Relaxed surfaces of NbCrTiO6 (P3)

Miller indices refer to the conventional cell with roughly a = 4.9 Å, c = 4.4 Å. A slab's termination, or an adsorbate's site, needn't be the most stable one. Unless it was free, the lattice is the bulk crystal's, which may come from another functional.

A (11-20) slab (10 Cr, 10 Nb, 60 O and 10 Ti atoms), relaxed in r2SCAN with the first 30 atoms held:
90
Lattice="8.5483 0 0 0 8.902 0 0 0 26.3178" pbc="T T F"
O 1.429 1.145 11.51
O 4.264 1.145 11.517
O 7.127 1.145 11.525
O 1.429 5.596 11.51
O 4.264 5.596 11.517
O 7.127 5.596 11.525
O 2.865 3.289 12.342
O 8.541 3.29 12.325
O 2.865 7.74 12.342
O 8.541 7.741 12.325
O 5.688 3.29 12.353
O 5.688 7.741 12.353
Ti 7.122 2.104 13.162
Cr 1.424 2.22 13.162
Nb 4.273 4.352 13.162
Ti 7.122 6.555 13.162
Cr 1.424 6.671 13.162
Nb 4.273 8.803 13.162
O 2.852 1.145 13.993
O 5.703 1.145 13.977
O 8.538 1.145 13.984
O 2.852 5.596 13.993
O 5.703 5.596 13.977
O 8.538 5.596 13.984
O 1.413 3.29 14.82
O 4.266 3.29 14.793
O 7.139 3.29 14.81
O 1.413 7.741 14.82
O 4.266 7.741 14.793
O 7.139 7.741 14.81
O 8.462 2.811 7.225
O 8.462 7.263 7.226
O 5.669 3.545 7.396
O 5.669 7.996 7.396
O 2.817 3.48 7.513
O 2.817 7.931 7.513
Cr 1.379 2.311 8.249
Ti 6.989 2.5 8.182
Cr 1.379 6.762 8.249
Ti 6.989 6.952 8.182
Nb 4.209 4.281 8.38
Nb 4.209 8.732 8.38
O 5.691 1.261 8.933
O 5.69 5.712 8.932
O 2.899 1.269 9.023
O 2.898 5.72 9.024
O 0.042 1.103 9.097
O 0.042 5.554 9.097
O 7.1 3.329 9.847
O 7.099 7.78 9.847
O 1.423 3.278 9.887
O 1.422 7.728 9.887
O 4.274 3.32 9.961
O 4.274 7.771 9.961
Nb 0.002 0.014 10.658
Ti 2.823 2.104 10.711
Cr 5.708 2.195 10.685
Nb 0.002 4.465 10.657
Ti 2.823 6.554 10.711
Cr 5.707 6.645 10.685
Ti 2.761 2.214 15.587
Cr 5.709 2.231 15.646
Ti 2.761 6.665 15.587
Cr 5.709 6.682 15.646
Nb 8.497 4.333 15.694
Nb 8.497 8.784 15.694
O 1.42 1.147 16.447
O 4.277 1.088 16.357
O 4.277 5.539 16.357
O 1.421 5.598 16.447
O 7.093 1.097 16.49
O 7.093 5.548 16.49
O 0.076 3.333 17.248
O 0.077 7.784 17.248
O 2.905 3.121 17.3
O 2.905 7.572 17.3
O 5.692 3.134 17.414
O 5.693 7.585 17.413
Nb 4.166 0.1 17.921
Nb 4.166 4.551 17.921
Cr 1.385 2.097 18.094
Cr 1.385 6.548 18.094
Ti 6.93 1.856 18.186
Ti 6.93 6.308 18.186
O 2.801 0.915 18.82
O 2.801 5.366 18.82
O 5.636 0.81 18.952
O 5.636 5.261 18.952
O 8.443 1.595 19.093
O 8.443 6.046 19.094

A (01-11) slab (4 Cr, 4 Nb, 24 O and 4 Ti atoms), relaxed in r2SCAN with the first 15 atoms held:
36
Lattice="4.9352 0 0 2.4665 6.1709 0 0 0 26.5498" pbc="T T F"
Cr 4.934 5.557 11.214
O 3.298 1.151 11.5
Nb 2.467 3.033 11.663
O 6.592 4.778 11.948
Ti 4.935 0.456 12.161
O 5.757 2.129 12.518
O 4.114 5.784 12.994
O 3.282 3.125 13.556
O 4.098 0.583 14.006
Cr 4.935 2.346 14.297
O 5.765 4.112 14.583
Nb 4.934 5.993 14.746
O 1.657 1.568 15.031
Ti 2.467 3.417 15.244
O 3.288 5.089 15.601
O 5.789 3.479 7.416
O 1.488 0.866 7.784
Cr 2.334 2.579 8.16
O 3.186 4.399 8.28
O 4.031 1.761 8.634
Nb 0.123 0.12 8.718
Ti 4.913 3.737 8.899
O 5.706 5.373 9.406
O 1.588 2.815 9.875
O 0.849 0.211 10.45
O 4.035 3.816 10.892
O 4.108 2.503 16.022
O 5.813 6.066 16.596
O 1.698 3.492 17.055
Cr 2.522 5.226 17.462
Nb 4.832 2.628 17.741
O 0.886 0.916 17.907
O 4.194 4.478 18.178
Ti 2.687 0.096 18.312
O 3.442 1.862 18.672
O 6.481 5.419 19.084

A (10-12) slab (12 Cr, 12 Nb, 72 O and 12 Ti atoms), relaxed in r2SCAN with the first 40 atoms held:
108
Lattice="9.6384 0 0 0.0007 9.87 0 0 0 26.5499" pbc="T T F"
O 8.445 0.837 11.338
O 3.591 1.645 11.264
O 8.446 5.772 11.338
O 3.591 6.58 11.264
Ti 0.613 -0.001 11.734
Ti 0.613 4.934 11.734
O 2.316 4.119 11.929
O 2.316 9.054 11.929
O 7.184 3.276 11.994
O 7.184 8.211 11.994
Nb 4.158 -0.001 12.372
Nb 4.158 4.934 12.372
O 1.052 1.636 12.586
O 1.053 6.571 12.586
O 5.898 0.819 12.663
O 5.898 5.754 12.663
Cr 7.67 -0.001 12.947
Cr 7.67 4.934 12.947
O 9.438 4.112 13.238
O 9.439 9.047 13.238
O 4.654 3.304 13.312
O 4.655 8.239 13.312
Ti 6.46 2.467 13.708
Ti 6.46 7.402 13.708
O 8.163 1.652 13.903
O 8.163 6.587 13.903
O 3.393 0.809 13.968
O 3.393 5.744 13.968
Nb 0.367 2.467 14.346
Nb 0.367 7.402 14.346
O 2.107 3.287 14.637
O 6.9 4.103 14.56
O 2.107 8.222 14.637
O 6.9 9.038 14.56
Cr 3.879 2.466 14.921
Cr 3.879 7.401 14.921
O 5.647 1.644 15.212
O 5.647 6.579 15.212
O 0.863 0.837 15.286
O 0.863 5.772 15.286
O 6.869 0.432 7.241
O 6.869 5.367 7.241
O 0.736 4.805 7.481
O 0.736 9.74 7.481
Ti 8.401 0.155 7.978
Ti 8.401 5.09 7.978
O 4.974 3.381 8.091
O 4.975 8.316 8.091
O 3.838 0.878 8.468
O 3.839 5.813 8.468
Nb 2.176 4.902 8.639
Nb 2.176 9.837 8.639
O 8.703 1.763 8.725
O 8.704 6.698 8.725
Cr 5.72 -0.001 8.832
Cr 5.721 4.934 8.832
O 2.508 3.197 9.296
O 7.485 4.149 9.312
O 2.509 8.132 9.296
O 7.485 9.084 9.312
Ti 4.508 2.551 9.559
Ti 4.508 7.486 9.559
O 6.182 1.681 9.849
O 6.182 6.616 9.849
O 1.335 0.84 10.043
O 1.335 5.775 10.043
Nb 7.949 2.453 10.355
Nb 7.949 7.388 10.355
O 4.8 4.164 10.568
O 4.8 9.099 10.568
O 0.101 3.358 10.68
O 0.102 8.293 10.68
Cr 1.861 2.468 11.015
Cr 1.861 7.403 11.015
Ti 2.641 4.893 15.479
Ti 2.642 9.828 15.479
O 9.344 3.268 15.943
O 4.296 4.087 15.908
O 9.344 8.203 15.943
O 4.296 9.022 15.908
Nb 6.239 0.038 16.336
Nb 6.239 4.973 16.336
O 3.08 1.632 16.502
O 3.08 6.567 16.502
O 7.936 0.797 16.771
O 7.936 5.732 16.771
Cr 0.051 4.889 16.959
Cr 0.052 9.824 16.959
O 6.573 3.282 17.34
O 1.907 4.224 17.272
O 6.573 8.217 17.34
O 1.908 9.159 17.272
O 5.358 0.787 17.805
O 5.359 5.722 17.805
Nb 2.202 2.483 17.907
Nb 2.202 7.418 17.907
Ti 8.29 2.486 18.04
Ti 8.29 7.421 18.04
O 0.568 1.55 18.134
O 0.569 6.485 18.134
O 9.096 3.979 18.489
O 9.096 8.914 18.489
Cr 5.542 2.373 18.662
Cr 5.542 7.308 18.662
O 3.589 2.537 19.092
O 3.59 7.472 19.092
O 7.206 2.086 19.404
O 7.207 7.021 19.404

A (11-21) slab (6 Cr, 6 Nb, 36 O and 6 Ti atoms), relaxed in r2SCAN with the first 22 atoms held:
54
Lattice="6.6456 0 0 -1.1481 6.5461 0 0 0 27.7151" pbc="T T F"
O 2.084 1.991 11.706
O 3.903 4.15 11.716
O -0.919 6.343 11.692
Ti -0.726 4.329 11.849
Cr 2.177 0.03 11.906
O 4.124 0.261 12.11
O 5.952 2.449 12.097
O 1.132 4.618 12.103
Nb 2.582 3.412 12.939
O 2.07 0.108 13.874
O 3.894 2.301 13.85
O 5.748 4.495 13.865
Ti 4.087 0.287 14.007
Cr 5.842 2.534 14.064
O 5.945 0.575 14.261
O 1.144 2.765 14.269
O 2.971 4.952 14.255
Nb -0.399 5.915 15.097
O 3.915 0.452 16.023
O 5.734 2.611 16.033
O 0.913 4.804 16.009
Ti 1.106 2.79 16.166
O 6.024 0.442 6.871
O 0.214 3.741 7.389
O 1.919 5.816 7.482
Cr 0.204 1.886 7.605
Ti 3.752 5.831 7.674
O 2.017 1.72 7.801
O 4.252 4.165 7.814
Nb 0.903 4.804 8.698
O 0.158 1.632 9.49
Ti 2.288 1.728 9.546
O 2.159 3.768 9.567
O 3.931 6.028 9.551
Cr 4.092 4.04 9.716
O 4.154 2.059 9.844
O -0.65 4.323 9.977
O 1.105 6.463 9.972
Nb 5.577 0.939 10.818
Cr 2.854 5.057 16.182
O 4.823 5.252 16.449
O 1.124 0.861 16.487
O 2.92 3.114 16.46
Nb 4.366 1.831 17.427
O 0.868 2.891 18.22
O 2.808 5.221 18.225
O 5.735 0.754 18.329
Ti 4.722 5.212 18.252
Cr 1.058 0.999 18.362
O 2.935 1.263 18.482
O 4.798 3.46 18.539
O -0.191 5.705 19.028
Nb 1.314 4.473 19.141
O 1.716 4.128 20.761
